Relaxed structures from a DFT study of a free-standing (001) film of 8 cation layers cut from tetragonal (P42/nmc) ZrO2; indexed on a 3.6 × 3.6 × 5.2 Å cell, bare

They can include metastable forms, forms that only their symmetry keeps from distorting, and reference structures, such as a clean host or a free molecule. Many lattices were held, and may come from another functional. Learned potentials proposed many of the starting structures, and made any amorphous part.

A film (32 O and 16 Zr atoms), relaxed in r2SCAN+rVV10:
48
Lattice="5.0837 0 0 0 5.0837 0 0 0 34.2" pbc="T T F"
O 1.276 1.265 6.979
O 3.818 3.807 6.98
Zr 0.005 2.536 7.919
Zr 2.546 5.078 7.919
O 3.82 1.263 8.855
O 1.278 3.805 8.856
O 1.279 1.262 9.591
O 3.82 3.804 9.592
Zr 2.547 2.536 10.565
Zr 0.005 5.078 10.565
O 3.817 1.264 11.564
O 1.275 3.806 11.564
O 1.275 1.264 12.178
O 3.816 3.806 12.178
Zr 0.003 2.534 13.187
Zr 2.545 5.076 13.187
O 3.816 1.264 14.206
O 1.274 3.806 14.206
O 1.274 1.264 14.774
O 3.816 3.806 14.774
Zr 2.547 2.534 15.797
Zr 0.005 5.076 15.797
O 3.817 1.263 16.822
O 1.275 3.805 16.822
O 1.276 1.263 17.378
O 3.818 3.805 17.378
Zr 0.006 2.535 18.404
Zr 2.548 5.077 18.404
O 3.82 1.262 19.426
O 1.278 3.804 19.426
O 1.278 1.263 19.994
O 3.82 3.805 19.994
Zr 2.547 2.535 21.014
Zr 0.005 5.077 21.014
O 3.82 1.265 22.022
O 1.278 3.807 22.022
O 1.278 1.265 22.636
O 3.82 3.807 22.636
Zr 0.005 2.535 23.636
Zr 2.547 5.077 23.636
O 3.82 1.263 24.609
O 1.278 3.805 24.609
O 1.278 1.263 25.344
O 3.82 3.805 25.344
Zr 2.549 2.534 26.281
Zr 0.007 5.076 26.281
O 3.82 1.263 27.221
O 1.278 3.805 27.221
